Relaxed surfaces of SrPtP2O8 (C2/m)

Miller indices refer to the conventional cell with roughly a = 8.1 Å, b = 5.2 Å, c = 7.6 Å, beta = 93.0°. A slab's termination, or an adsorbate's site, needn't be the most stable one. Unless it was free, the lattice is the bulk crystal's, which may come from another functional.

A (11-2) slab (32 O, 8 P, 4 Pt and 4 Sr atoms), relaxed in r2SCAN:
48
Lattice="4.753 0 0 -1.2327 11.2791 0 0 0 26.8066" pbc="T T F"
O 1.56 5.692 7.96
O 3.449 4.083 8.394
O 2.852 1.279 8.469
O 0.857 10.164 8.47
P 2.097 4.679 8.923
Pt 4.359 2.425 8.994
Sr 1.521 7.932 9.177
P 2.078 0.165 9.267
O 0.575 0.679 9.404
O 1.261 3.481 9.367
O 2.479 5.546 10.203
O 3.705 8.241 10.44
O 1.322 11.235 10.704
O 3.855 2.436 10.88
O 0.202 4.612 11.534
O 0.924 7.317 11.569
P -0.571 7.758 11.793
Sr 0.126 0.17 11.898
P 4.164 3.443 12.074
Pt 1.832 5.592 12.072
O 3.469 6.61 12.506
O 2.769 3.913 12.598
O -0.571 8.981 12.771
O 0.005 2.575 13.142
O 1.932 0.678 13.665
O 1.275 5.551 14.035
O 2.689 10.618 14.208
O 1.989 7.921 14.3
Pt 3.625 8.939 14.734
P 1.293 11.088 14.733
Sr 1.811 3.082 14.909
P 1.275 6.773 15.013
O -0.22 7.214 15.237
O 0.503 9.919 15.272
O 2.835 0.816 15.927
O 4.135 3.296 16.102
O 1.752 6.291 16.367
O 2.979 8.985 16.603
O 1.362 2.573 17.403
O -0.556 11.05 17.44
P -0.141 3.088 17.54
Sr 3.936 6.6 17.63
Pt 2.331 0.827 17.812
P 3.36 9.852 17.883
O 3.838 1.973 18.337
O -0.153 4.367 18.337
O 2.008 10.448 18.413
O -0.856 8.839 18.847

A (101) slab (32 O, 8 P, 4 Pt and 4 Sr atoms), relaxed in r2SCAN:
48
Lattice="5.1739 0 0 0 11.2379 0 0 0 25.5898" pbc="T T F"
O 1.247 9.712 7.821
O 3.927 9.712 7.821
O 0 2.652 8.019
O 0 7.5 8.031
P 0 8.946 8.406
Pt 2.587 10.858 8.723
Sr 0 5.083 9.058
P 0 1.841 9.286
O 1.282 0.956 9.526
O 3.892 0.956 9.526
O 0 9.248 9.934
O 2.587 4.733 10.296
O 2.587 9.669 10.253
O 0 2.809 10.493
O 1.311 6.793 10.529
O 3.863 6.793 10.529
P 2.587 6.058 11.052
Sr 2.587 2.338 11.357
Pt 0 7.998 11.444
P 2.587 9.922 11.794
O 2.587 0.086 12.282
O 1.33 9.178 12.359
O 3.843 9.178 12.359
O 2.587 6.083 12.564
O 0 6.777 13.025
O 1.257 3.682 13.231
O 3.917 3.682 13.231
O 0 1.536 13.307
P 0 2.938 13.796
Pt 2.587 4.862 14.146
Sr 0 10.522 14.232
P 0 6.802 14.537
O 1.276 6.067 15.061
O 3.898 6.067 15.061
O 2.587 10.051 15.097
O 0 3.191 15.337
O 0 8.127 15.294
O 2.587 3.612 15.656
O 1.305 0.666 16.064
O 3.869 0.666 16.064
P 2.587 11.019 16.304
Sr 2.587 7.777 16.532
Pt 0 2.002 16.867
P 2.587 3.914 17.183
O 2.587 5.36 17.558
O 2.587 10.208 17.571
O 1.34 3.148 17.769
O 3.834 3.148 17.769

A (20-1) slab (48 O, 12 P, 6 Pt and 6 Sr atoms), relaxed in r2SCAN with the first 26 atoms held:
72
Lattice="8.6718 0 0 3.0869 9.8766 0 0 0 26.1951" pbc="T T F"
Pt 5.542 0.978 11.298
Pt 7.085 5.917 11.298
O 1.852 4.842 12.047
O 3.396 9.78 12.047
O 3.977 0.085 12.147
O 4.764 2.604 12.147
O 5.52 5.023 12.147
O 6.307 7.542 12.147
O 6.62 0.641 12.901
O 8.163 5.58 12.901
P 5.449 3.718 13.011
P 6.993 8.656 13.011
Sr 2.411 1.957 13.098
Sr 3.955 6.895 13.098
P 8.045 0.196 13.185
P 9.589 5.134 13.185
O 6.874 3.272 13.295
O 8.418 8.21 13.295
O 8.731 1.31 14.048
O 9.518 3.828 14.048
O 10.274 6.248 14.048
O 11.061 8.766 14.048
O 4.514 4.01 14.148
O 6.057 8.948 14.148
Pt 7.953 2.935 14.897
Pt 9.496 7.873 14.897
O 2.913 2.751 8.37
O 3.846 5.549 8.432
O 2.596 0.301 8.523
O 8.11 8.395 8.557
O 8.49 2.76 8.776
O 10.407 7.537 8.922
O 4.308 8.024 8.888
Pt 6.23 8.371 8.867
O 6.02 3.697 9.024
P 3.102 1.629 9.323
P 4.297 6.533 9.428
Sr 1.728 4.669 9.47
Sr 0.111 0.311 9.586
O 4.586 1.315 9.625
P 7.289 3.199 9.595
O 6.01 6.492 9.613
P 9.182 7.987 9.626
O 7.103 1.916 10.54
O 7.948 4.338 10.505
O 8.683 6.816 10.505
O 9.525 9.26 10.457
O 2.207 1.723 10.551
O 3.668 6.488 10.775
O 2.698 2.364 15.42
O 4.159 7.129 15.644
O 6.355 2.036 15.69
O 7.09 4.514 15.69
O 7.935 6.935 15.655
O 8.6 9.468 15.738
P 5.856 0.865 16.57
O 9.028 2.359 16.582
P 7.749 5.652 16.6
O 10.452 7.537 16.57
Sr 6.255 8.541 16.609
Sr 4.638 4.183 16.725
P 2.069 2.318 16.767
P 3.264 7.222 16.872
O 9.018 5.154 17.171
Pt 8.807 0.481 17.328
O 2.058 0.827 17.307
O 4.631 1.315 17.273
O 6.548 6.092 17.419
O 6.927 0.457 17.638
O 3.77 8.551 17.672
O 2.52 3.303 17.763
O 3.453 6.1 17.825

A (001) slab (32 O, 8 P, 4 Pt and 4 Sr atoms), relaxed in r2SCAN with the first 18 atoms held:
48
Lattice="5.1739 0 0 0 7.9747 0 0 0 30.3389" pbc="T T F"
O 1.319 0.448 12.908
O 3.855 0.448 12.908
O 1.268 4.435 12.908
O 3.906 4.435 12.908
P 2.587 1.366 12.989
P 0 5.353 12.989
O 2.587 1.97 14.364
O 0 5.958 14.364
Sr 0 0.422 15.169
Sr 2.587 4.409 15.169
O 0 2.86 15.975
O 2.587 6.848 15.975
P 0 3.465 17.35
P 2.587 7.452 17.35
O 1.319 0.395 17.431
O 3.855 0.395 17.431
O 1.268 4.383 17.431
O 3.906 4.383 17.431
Sr 0 7.945 8.016
O 2.587 6.854 8.292
O 0 2.24 8.549
P 2.587 7.12 9.795
P 0 3.023 9.852
O 1.259 3.942 9.884
O 3.915 3.942 9.884
O 1.324 0.049 9.986
O 3.85 0.049 9.986
O 2.587 6.09 10.883
O 0 2.192 11.152
Pt 2.587 4.17 11.364
Pt 0 0.246 11.46
O 2.587 2.244 11.747
O 0 6.259 11.757
O 0 2.586 18.592
O 2.587 6.546 18.582
Pt 2.587 4.584 18.879
Pt 0 0.661 18.975
O 2.587 2.639 19.186
O 0 6.716 19.456
O 1.263 4.782 20.353
O 3.911 4.782 20.353
O 1.328 0.889 20.455
O 3.846 0.889 20.455
P 2.587 1.808 20.487
P 0 5.685 20.544
O 2.587 2.591 21.79
O 0 5.951 22.047
Sr 2.587 4.86 22.323

A (001) slab (48 O, 12 P, 6 Pt and 6 Sr atoms), relaxed in r2SCAN with the first 30 atoms held:
72
Lattice="5.1739 0 0 0 7.9747 0 0 0 37.8084" pbc="T T F"
O 2.587 1.97 14.364
O 0 5.958 14.364
Sr 0 0.422 15.169
Sr 2.587 4.409 15.169
O 0 2.86 15.975
O 2.587 6.848 15.975
P 0 3.465 17.35
P 2.587 7.452 17.35
O 1.319 0.395 17.431
O 3.855 0.395 17.431
O 1.268 4.383 17.431
O 3.906 4.383 17.431
O 0 2.565 18.575
O 2.587 6.552 18.575
Pt 0 0.632 18.904
Pt 2.587 4.62 18.904
O 2.587 2.687 19.234
O 0 6.674 19.234
O 1.319 0.87 20.377
O 3.855 0.87 20.377
O 1.268 4.857 20.377
O 3.906 4.857 20.377
P 2.587 1.788 20.459
P 0 5.775 20.459
O 2.587 2.392 21.833
O 0 6.379 21.833
Sr 0 0.843 22.639
Sr 2.587 4.831 22.639
O 0 3.282 23.445
O 2.587 7.269 23.445
Sr 0 7.892 8.053
O 2.587 6.853 8.32
O 0 2.184 8.57
P 2.587 7.108 9.826
P 0 2.98 9.864
O 1.258 3.901 9.877
O 3.916 3.901 9.877
O 1.323 0.03 10.029
O 3.851 0.03 10.029
O 2.587 6.054 10.891
O 0 2.173 11.181
Pt 2.587 4.135 11.35
Pt 0 0.224 11.507
O 2.587 2.204 11.745
O 0 6.239 11.756
O 1.275 4.418 12.886
O 3.899 4.418 12.886
O 1.332 0.407 12.962
O 3.842 0.407 12.962
P 2.587 1.352 13.003
P 0 5.326 12.985
P 0 3.901 24.806
O 1.255 4.846 24.846
O 3.919 4.846 24.846
P 2.587 7.901 24.823
O 1.312 0.834 24.923
O 3.862 0.834 24.923
O 0 3.049 26.063
O 2.587 6.988 26.052
Pt 2.587 5.028 26.301
Pt 0 1.117 26.458
O 2.587 3.079 26.627
O 0 7.173 26.917
O 1.264 5.222 27.78
O 3.91 5.222 27.78
O 1.329 1.351 27.931
O 3.845 1.351 27.931
P 2.587 2.272 27.944
P 0 6.119 27.982
O 2.587 3.068 29.239
O 0 6.374 29.488
Sr 2.587 5.335 29.756

A (11-2) slab (48 O, 12 P, 6 Pt and 6 Sr atoms), relaxed in r2SCAN with the first 26 atoms held:
72
Lattice="4.753 0 0 -1.2327 11.2791 0 0 0 32.5554" pbc="T T F"
O 2.046 0.461 13.449
O -0.109 2.791 13.358
O 1.241 5.59 13.888
O 2.076 7.885 14.391
O 2.78 10.6 14.384
P 1.32 11.076 14.697
Sr 1.937 3.252 14.841
Pt 3.697 8.892 14.841
P 1.321 6.707 14.984
O -0.139 7.184 15.297
O 0.566 9.898 15.29
O 2.633 0.914 15.793
O 1.828 6.043 16.232
O 3.983 3.713 16.323
O 3.178 8.842 16.763
O 1.197 2.573 17.259
O -0.74 11.138 17.265
P -0.263 3.049 17.571
Pt 2.114 0.865 17.715
Sr 3.874 6.504 17.715
P 3.258 9.959 17.859
O 3.735 1.871 18.165
O 1.798 10.436 18.171
O -0.183 4.167 18.667
O -0.988 9.296 19.107
O 1.167 6.966 19.198
O 1.582 5.637 7.846
O 3.47 4.054 8.43
O 0.856 10.163 8.379
O 2.844 1.291 8.514
P 2.09 4.67 8.869
Pt 4.358 2.403 9.059
Sr 1.557 7.956 9.125
P 2.065 0.126 9.238
O 0.564 0.629 9.384
O 1.26 3.495 9.376
O 2.429 5.625 10.1
O 3.646 8.395 10.515
O 1.319 11.134 10.656
O 4.14 2.312 11.022
O 0.144 4.65 11.507
O 0.884 7.359 11.506
P -0.596 7.801 11.812
Sr -1.158 11.274 11.891
Pt 1.796 5.628 11.966
P 4.158 3.473 12.107
O 2.678 3.891 12.395
O 3.429 6.624 12.449
O -0.544 8.947 12.876
O 1.602 0.81 19.679
O 2.382 3.133 20.106
O 3.133 5.866 20.16
P 1.653 6.284 20.448
Pt 4.015 4.129 20.589
P 1.654 1.955 20.743
Sr 0.983 9.762 20.664
O 0.174 2.398 21.05
O 0.915 5.107 21.049
O 1.671 7.445 21.533
O 3.26 9.902 21.9
O 2.165 1.362 22.04
O 3.382 4.132 22.456
O -0.202 6.262 23.179
O 0.494 9.128 23.171
P -1.007 9.631 23.318
Sr 4.254 1.801 23.43
Pt 1.453 7.353 23.496
P 3.721 5.086 23.687
O 2.967 8.466 24.041
O 2.341 5.703 24.126
O -1.031 10.873 24.176
O 4.229 4.12 24.709

A (101) slab (48 O, 12 P, 6 Pt and 6 Sr atoms), relaxed in r2SCAN with the first 32 atoms held:
72
Lattice="5.1739 0 0 0 11.2379 0 0 0 30.8903" pbc="T T F"
O 1.319 9.076 12.413
O 3.855 9.076 12.413
O 2.587 11.181 12.489
O 2.587 6.165 12.589
O 0 6.695 13.001
O 0 1.679 13.101
O 1.268 3.784 13.177
O 3.906 3.784 13.177
P 0 3.044 13.726
Pt 2.587 4.94 14.12
Sr 0 10.559 14.12
P 0 6.837 14.514
O 1.268 6.097 15.063
O 3.906 6.097 15.063
O 0 8.202 15.139
O 0 3.186 15.24
O 2.587 3.715 15.651
O 1.319 0.805 15.827
O 3.855 0.805 15.827
O 2.587 9.938 15.751
P 2.587 0.065 16.377
Pt 0 1.961 16.77
Sr 2.587 7.58 16.77
P 2.587 3.858 17.164
O 1.319 3.118 17.713
O 3.855 3.118 17.713
O 2.587 5.223 17.789
O 2.587 0.207 17.89
O 0 0.736 18.301
O 0 6.959 18.401
O 1.268 9.064 18.478
O 3.906 9.064 18.478
O 1.248 9.705 7.858
O 3.926 9.705 7.858
O 0 2.484 7.999
O 0 7.486 8.037
P 0 8.927 8.429
Pt 2.587 10.833 8.785
Sr 0 5.014 9.086
P 0 1.777 9.322
O 1.277 0.898 9.638
O 3.896 0.898 9.638
O 0 9.207 9.96
O 2.587 9.662 10.335
O 2.587 4.673 10.381
O 0 2.823 10.455
O 1.314 6.745 10.517
O 3.86 6.745 10.517
P 2.587 6.027 11.075
Sr 2.587 2.266 11.475
Pt 0 7.925 11.452
P 2.587 9.821 11.875
P 0 8.319 19.016
Sr 0 4.635 19.416
Pt 2.587 10.215 19.439
P 0 0.875 19.816
O 1.273 0.157 20.373
O 3.901 0.157 20.373
O 2.587 4.079 20.435
O 0 2.229 20.51
O 0 8.478 20.555
O 2.587 8.933 20.93
O 1.31 6.004 21.252
O 3.864 6.004 21.252
P 2.587 5.125 21.568
Sr 2.587 1.888 21.804
Pt 0 7.307 22.105
P 2.587 9.213 22.461
O 2.587 4.417 22.891
O 2.587 10.653 22.854
O 1.339 8.434 23.032
O 3.835 8.434 23.032

A (101) slab (32 O, 8 P, 4 Pt and 4 Sr atoms), relaxed in r2SCAN:
48
Lattice="5.1906 0 0 0 11.2408 0 0 0 25.4442" pbc="T T F"
O 1.249 9.803 7.757
O 3.942 9.803 7.757
O 0 2.736 7.953
O 0 7.592 7.97
P 0 9.038 8.343
Pt 2.595 10.945 8.658
Sr 0 5.168 8.995
P 0 1.923 9.218
O 1.284 1.039 9.455
O 3.906 1.039 9.455
O 0 9.339 9.871
O 2.595 4.82 10.23
O 2.595 9.747 10.181
O 0 2.889 10.426
O 1.318 6.88 10.461
O 3.873 6.88 10.461
P 2.595 6.146 10.983
Sr 2.595 2.419 11.284
Pt 0 8.082 11.374
P 2.595 10.001 11.722
O 2.595 0.165 12.206
O 1.337 9.258 12.289
O 3.853 9.258 12.289
O 2.595 6.171 12.496
O 0 6.85 12.948
O 0 1.616 13.238
O 1.258 3.763 13.156
O 3.933 3.763 13.156
P 0 3.02 13.722
Pt 2.595 4.94 14.07
Sr 0 10.602 14.16
P 0 6.875 14.461
O 1.278 6.142 14.983
O 3.913 6.142 14.983
O 2.595 10.133 15.018
O 0 8.202 15.214
O 0 3.275 15.263
O 2.595 3.682 15.573
O 1.311 0.741 15.989
O 3.879 0.741 15.989
P 2.595 11.098 16.226
Sr 2.595 7.853 16.449
Pt 0 2.077 16.786
P 2.595 3.984 17.101
O 2.595 5.43 17.475
O 2.595 10.285 17.491
O 1.347 3.219 17.687
O 3.844 3.219 17.687

A (101) slab with CO added as an adsorbate (1 C, 65 O, 16 P, 8 Pt and 8 Sr atoms), relaxed in r2SCAN with the first 48 atoms held:
98
Lattice="10.3811 0 0 0 11.2408 0 0 0 25.4442" pbc="T T F"
O 1.249 9.803 6.507
O 3.942 9.803 6.507
O 6.439 9.803 6.507
O 9.132 9.803 6.507
O 0 2.736 6.703
O 5.191 2.736 6.703
O 0 7.592 6.72
O 5.191 7.592 6.72
P 0 9.038 7.093
P 5.191 9.038 7.093
Pt 2.595 10.945 7.408
Pt 7.786 10.945 7.408
Sr 0 5.168 7.745
Sr 5.191 5.168 7.745
P 0 1.923 7.968
P 5.191 1.923 7.968
O 1.284 1.039 8.205
O 3.906 1.039 8.205
O 6.475 1.039 8.205
O 9.097 1.039 8.205
O 0 9.339 8.621
O 5.191 9.339 8.621
O 2.595 9.747 8.931
O 7.786 9.747 8.931
O 2.595 4.82 8.98
O 7.786 4.82 8.98
O 0 2.889 9.176
O 5.191 2.889 9.176
O 1.318 6.88 9.211
O 3.873 6.88 9.211
O 6.508 6.88 9.211
O 9.064 6.88 9.211
P 2.595 6.146 9.733
P 7.786 6.146 9.733
Sr 2.595 2.419 10.034
Sr 7.786 2.419 10.034
Pt 0 8.082 10.124
Pt 5.191 8.082 10.124
P 2.595 10.001 10.472
P 7.786 10.001 10.472
O 2.595 0.165 10.956
O 7.786 0.165 10.956
O 1.337 9.258 11.039
O 3.853 9.258 11.039
O 6.528 9.258 11.039
O 9.044 9.258 11.039
O 2.595 6.171 11.246
O 7.786 6.171 11.246
O 0.017 6.842 11.687
O 5.204 6.854 11.7
O 10.331 1.627 11.93
O 1.297 3.694 11.918
O 6.488 3.654 11.93
O 9.159 3.815 11.888
O 3.991 3.862 11.918
O 5.056 1.614 12.122
P 5.176 3.04 12.529
P 10.374 3.011 12.494
Pt 2.571 4.939 12.82
Pt 7.775 4.921 12.809
Sr 0.025 10.629 12.847
Sr 5.208 10.574 12.947
P 5.173 6.869 13.213
P 10.352 6.87 13.197
O 1.188 6.058 13.746
O 6.394 6.052 13.743
O 3.842 6.223 13.714
O 9.027 6.213 13.696
O 7.758 10.116 13.789
O 2.636 10.161 13.798
O 0.034 8.201 13.943
O 10.357 3.166 14.012
O 5.251 8.194 13.969
O 5.189 3.34 14.064
O 2.593 3.673 14.312
O 7.813 3.655 14.297
O 9.15 0.65 14.713
O 6.58 0.824 14.719
O 1.464 0.89 14.708
P 7.793 11.099 14.98
P 2.545 11.035 15.06
O 3.984 0.45 15.203
Sr 2.462 7.762 15.208
Sr 7.709 7.823 15.175
Pt 5.146 2.049 15.532
Pt 0 1.997 15.63
P 2.549 3.964 15.838
P 7.743 3.956 15.818
O 2.679 5.404 16.223
O 7.874 5.396 16.205
O 2.221 10.182 16.256
O 7.779 10.33 16.27
O 3.653 3.006 16.425
O 1.187 3.427 16.418
O 6.374 3.396 16.361
O 8.842 3.02 16.456
C 0.044 1.024 17.23
O 0.053 0.476 18.212

A (101) slab with CO added as an adsorbate (1 C, 65 O, 16 P, 8 Pt and 8 Sr atoms), relaxed in r2SCAN with the first 48 atoms held:
98
Lattice="10.3811 0 0 0 11.2408 0 0 0 25.4442" pbc="T T F"
O 1.249 9.803 6.507
O 3.942 9.803 6.507
O 6.439 9.803 6.507
O 9.132 9.803 6.507
O 0 2.736 6.703
O 5.191 2.736 6.703
O 0 7.592 6.72
O 5.191 7.592 6.72
P 0 9.038 7.093
P 5.191 9.038 7.093
Pt 2.595 10.945 7.408
Pt 7.786 10.945 7.408
Sr 0 5.168 7.745
Sr 5.191 5.168 7.745
P 0 1.923 7.968
P 5.191 1.923 7.968
O 1.284 1.039 8.205
O 3.906 1.039 8.205
O 6.475 1.039 8.205
O 9.097 1.039 8.205
O 0 9.339 8.621
O 5.191 9.339 8.621
O 2.595 9.747 8.931
O 7.786 9.747 8.931
O 2.595 4.82 8.98
O 7.786 4.82 8.98
O 0 2.889 9.176
O 5.191 2.889 9.176
O 1.318 6.88 9.211
O 3.873 6.88 9.211
O 6.508 6.88 9.211
O 9.064 6.88 9.211
P 2.595 6.146 9.733
P 7.786 6.146 9.733
Sr 2.595 2.419 10.034
Sr 7.786 2.419 10.034
Pt 0 8.082 10.124
Pt 5.191 8.082 10.124
P 2.595 10.001 10.472
P 7.786 10.001 10.472
O 2.595 0.165 10.956
O 7.786 0.165 10.956
O 1.337 9.258 11.039
O 3.853 9.258 11.039
O 6.528 9.258 11.039
O 9.044 9.258 11.039
O 2.595 6.171 11.246
O 7.786 6.171 11.246
O 0.007 6.825 11.665
O 5.2 6.837 11.688
O 1.238 3.78 11.827
O 9.074 3.816 11.81
O 10.307 1.68 11.933
O 3.916 3.689 11.918
O 6.419 3.767 11.929
O 5.214 1.578 12.104
P 5.191 3.006 12.526
P 10.332 3.089 12.456
Pt 2.583 4.899 12.785
Pt 7.78 4.943 12.82
Sr 10.28 10.677 12.847
Sr 5.431 10.587 12.981
P 0.002 6.867 13.175
P 5.189 6.866 13.202
O 3.968 6.036 13.707
O 1.281 6.125 13.695
O 9.113 6.139 13.705
O 6.495 6.215 13.754
O 7.806 10.133 13.798
O 10.299 3.344 13.932
O 0.007 8.2 13.911
O 5.066 8.206 13.926
O 5.182 3.283 14.061
O 2.607 3.67 14.305
O 7.786 3.674 14.323
O 1.495 1.071 14.492
O 9.214 0.606 14.81
O 2.337 9.974 14.838
O 6.633 0.76 14.878
O 3.949 0.551 15.11
P 7.878 11.051 15.056
Sr 2.651 7.566 15.176
P 2.46 0.167 15.284
Sr 7.921 7.756 15.275
Pt 0.077 2.038 15.588
Pt 5.233 2.086 15.609
P 2.591 3.973 15.829
P 7.842 3.936 15.859
O 2.763 5.407 16.225
O 7.992 5.38 16.239
O 7.861 10.172 16.274
O 3.705 3.028 16.432
O 6.45 3.413 16.422
O 1.242 3.451 16.397
O 8.898 2.962 16.467
O 1.966 0.323 16.804
C 0.669 0.898 17.104
O 0.195 0.688 18.156

A (101) slab (64 O, 16 P, 8 Pt and 8 Sr atoms), relaxed in HSE06+D4 with the first 48 atoms held:
96
Lattice="10.3811 0 0 0 11.2408 0 0 0 25.4442" pbc="T T F"
O 1.249 9.803 6.507
O 3.942 9.803 6.507
O 6.439 9.803 6.507
O 9.132 9.803 6.507
O 0 2.736 6.703
O 5.191 2.736 6.703
O 0 7.592 6.72
O 5.191 7.592 6.72
P 0 9.038 7.093
P 5.191 9.038 7.093
Pt 2.595 10.945 7.408
Pt 7.786 10.945 7.408
Sr 0 5.168 7.745
Sr 5.191 5.168 7.745
P 0 1.923 7.968
P 5.191 1.923 7.968
O 1.284 1.039 8.205
O 3.906 1.039 8.205
O 6.475 1.039 8.205
O 9.097 1.039 8.205
O 0 9.339 8.621
O 5.191 9.339 8.621
O 2.595 9.747 8.931
O 7.786 9.747 8.931
O 2.595 4.82 8.98
O 7.786 4.82 8.98
O 0 2.889 9.176
O 5.191 2.889 9.176
O 1.318 6.88 9.211
O 3.873 6.88 9.211
O 6.508 6.88 9.211
O 9.064 6.88 9.211
P 2.595 6.146 9.733
P 7.786 6.146 9.733
Sr 2.595 2.419 10.034
Sr 7.786 2.419 10.034
Pt 0 8.082 10.124
Pt 5.191 8.082 10.124
P 2.595 10.001 10.472
P 7.786 10.001 10.472
O 2.595 0.165 10.956
O 7.786 0.165 10.956
O 1.337 9.258 11.039
O 3.853 9.258 11.039
O 6.528 9.258 11.039
O 9.044 9.258 11.039
O 2.595 6.171 11.246
O 7.786 6.171 11.246
O 0.01 6.848 11.665
O 5.2 6.846 11.665
O 1.296 3.693 11.907
O 6.487 3.693 11.908
O 3.987 3.834 11.897
O 9.177 3.834 11.897
O 10.303 1.618 12.046
O 5.111 1.618 12.051
P 0.001 3.032 12.48
P 5.192 3.033 12.481
Pt 2.588 4.926 12.786
Pt 7.779 4.927 12.786
Sr 0.007 10.586 12.907
Sr 5.198 10.586 12.91
P 5.174 6.847 13.173
P 10.365 6.847 13.173
O 1.209 6.037 13.689
O 6.4 6.038 13.689
O 3.853 6.185 13.664
O 9.043 6.185 13.664
O 2.601 10.143 13.734
O 7.789 10.142 13.732
O 0.051 8.166 13.926
O 5.241 8.166 13.926
O 0.011 3.297 14.019
O 5.201 3.3 14.021
O 2.619 3.656 14.248
O 7.81 3.656 14.248
O 1.422 0.857 14.671
O 6.61 0.856 14.669
O 3.972 0.541 14.948
O 9.162 0.545 14.939
P 2.562 11.063 14.967
P 7.753 11.064 14.964
Sr 2.487 7.805 15.154
Sr 7.676 7.805 15.153
Pt 5.176 2.051 15.473
Pt 10.368 2.051 15.473
P 2.573 3.937 15.774
P 7.763 3.937 15.774
O 2.664 5.374 16.156
O 7.855 5.375 16.155
O 2.369 10.21 16.187
O 7.563 10.212 16.185
O 1.244 3.305 16.323
O 6.435 3.306 16.323
O 3.728 3.039 16.357
O 8.92 3.04 16.357

A (101) slab with CO added as an adsorbate (1 C, 65 O, 16 P, 8 Pt and 8 Sr atoms), relaxed in HSE06+D4 with the first 48 atoms held:
98
Lattice="10.3811 0 0 0 11.2408 0 0 0 25.4442" pbc="T T F"
O 1.249 9.803 6.507
O 3.942 9.803 6.507
O 6.439 9.803 6.507
O 9.132 9.803 6.507
O 0 2.736 6.703
O 5.191 2.736 6.703
O 0 7.592 6.72
O 5.191 7.592 6.72
P 0 9.038 7.093
P 5.191 9.038 7.093
Pt 2.595 10.945 7.408
Pt 7.786 10.945 7.408
Sr 0 5.168 7.745
Sr 5.191 5.168 7.745
P 0 1.923 7.968
P 5.191 1.923 7.968
O 1.284 1.039 8.205
O 3.906 1.039 8.205
O 6.475 1.039 8.205
O 9.097 1.039 8.205
O 0 9.339 8.621
O 5.191 9.339 8.621
O 2.595 9.747 8.931
O 7.786 9.747 8.931
O 2.595 4.82 8.98
O 7.786 4.82 8.98
O 0 2.889 9.176
O 5.191 2.889 9.176
O 1.318 6.88 9.211
O 3.873 6.88 9.211
O 6.508 6.88 9.211
O 9.064 6.88 9.211
P 2.595 6.146 9.733
P 7.786 6.146 9.733
Sr 2.595 2.419 10.034
Sr 7.786 2.419 10.034
Pt 0 8.082 10.124
Pt 5.191 8.082 10.124
P 2.595 10.001 10.472
P 7.786 10.001 10.472
O 2.595 0.165 10.956
O 7.786 0.165 10.956
O 1.337 9.258 11.039
O 3.853 9.258 11.039
O 6.528 9.258 11.039
O 9.044 9.258 11.039
O 2.595 6.171 11.246
O 7.786 6.171 11.246
O 0.006 6.831 11.639
O 5.202 6.839 11.661
O 1.248 3.788 11.812
O 9.084 3.835 11.791
O 10.305 1.698 11.898
O 3.928 3.7 11.907
O 6.427 3.768 11.92
O 5.22 1.586 12.105
P 10.338 3.102 12.424
P 5.198 3.015 12.506
Pt 2.59 4.895 12.757
Pt 7.787 4.937 12.79
Sr 10.239 10.71 12.8
Sr 5.412 10.585 12.957
P 0.006 6.851 13.147
P 5.195 6.847 13.172
O 1.284 6.104 13.646
O 3.967 6.027 13.661
O 9.117 6.12 13.658
O 6.493 6.181 13.708
O 7.793 10.164 13.741
O 10.305 3.342 13.898
O 0.012 8.176 13.886
O 5.084 8.182 13.894
O 5.189 3.293 14.042
O 2.618 3.661 14.252
O 7.788 3.67 14.272
O 1.456 1.018 14.432
O 9.181 0.647 14.76
O 2.423 9.977 14.803
O 6.606 0.753 14.862
O 3.928 0.644 15.033
P 7.869 11.064 15.001
Sr 2.644 7.555 15.121
P 2.473 0.176 15.221
Sr 7.924 7.735 15.223
Pt 0.087 2.029 15.518
Pt 5.251 2.111 15.551
P 7.875 3.928 15.801
P 2.61 3.963 15.771
O 2.716 5.404 16.156
O 7.976 5.374 16.175
O 7.872 10.17 16.205
O 1.308 3.358 16.341
O 8.982 3.022 16.404
O 3.8 3.12 16.377
O 6.515 3.337 16.38
O 1.974 0.339 16.735
C 0.68 0.872 17.022
O 0.188 0.635 18.055

A (11-2) slab with O added as an adsorbate (49 O, 12 P, 6 Pt and 6 Sr atoms), relaxed in r2SCAN with the first 22 atoms held:
73
Lattice="9.4534 0 0 -1.4078 11.2225 0 0 0 23.9399" pbc="T T F"
O 1.576 5.543 6.468
O 6.255 5.59 6.631
O 5.406 10.044 7.047
O 0.28 10.247 6.997
O 8.147 3.994 7.104
O 7.656 1.187 7.197
O 2.776 1.277 7.279
O 3.451 4.093 7.352
P 6.798 4.609 7.624
P 2.022 4.718 7.618
Sr 6.321 7.89 7.724
Pt 4.306 2.378 7.84
Pt 9.065 2.403 7.846
P 6.796 0.073 7.895
P 1.985 0.118 7.995
O 5.3 0.59 8.006
O 5.986 3.415 8.128
Sr 1.361 8.288 8.084
O 1.224 3.526 8.161
O 0.663 0.796 8.556
O 2.168 5.792 8.793
O 7.178 5.508 8.88
O 1.299 10.749 9.204
O 8.308 8.316 9.254
O 5.845 11.006 9.321
O 3.442 8.537 9.451
O 8.38 2.462 9.693
O 4.175 2.21 9.828
O 5.455 7.262 10.033
O 4.78 4.614 10.172
O 0.01 4.651 10.233
O 0.79 7.426 10.49
Sr 3.519 11.008 10.535
P -0.723 7.786 10.607
P 4.067 7.767 10.597
Pt 1.663 5.627 10.702
Pt 6.383 5.624 10.705
P 4.042 3.454 10.804
P 8.712 3.498 10.849
Sr 9.246 0.18 10.869
O 2.527 3.824 10.916
O 3.314 6.568 11.165
O 7.997 6.622 11.237
O 7.316 3.977 11.387
O -0.853 9.029 11.589
O 4.343 8.735 11.766
O -0.125 2.7 11.973
O 6.918 0.209 12.057
O 2.009 0.497 12.235
O 4.454 2.937 12.167
O 5.586 5.748 12.53
O 1.156 5.491 12.631
O 2.646 10.489 12.939
O 2.123 7.748 13.157
Sr 1.952 2.984 13.326
O 6.785 7.84 13.268
O 7.461 10.662 13.4
P 1.303 11.159 13.467
P 5.954 11.155 13.485
Pt -1.001 8.884 13.579
Sr 6.426 3.382 13.7
Pt 3.623 8.891 13.716
P 1.324 6.569 13.789
P 5.952 6.661 13.781
O -0.09 7.213 14.077
O 0.504 9.981 14.155
O 5.189 9.972 14.175
O 7.304 1.186 14.327
O 4.608 7.253 14.32
O 2.963 1.038 14.462
O 6.517 5.682 14.769
O 1.803 5.782 14.945
O 2.83 9.165 15.303
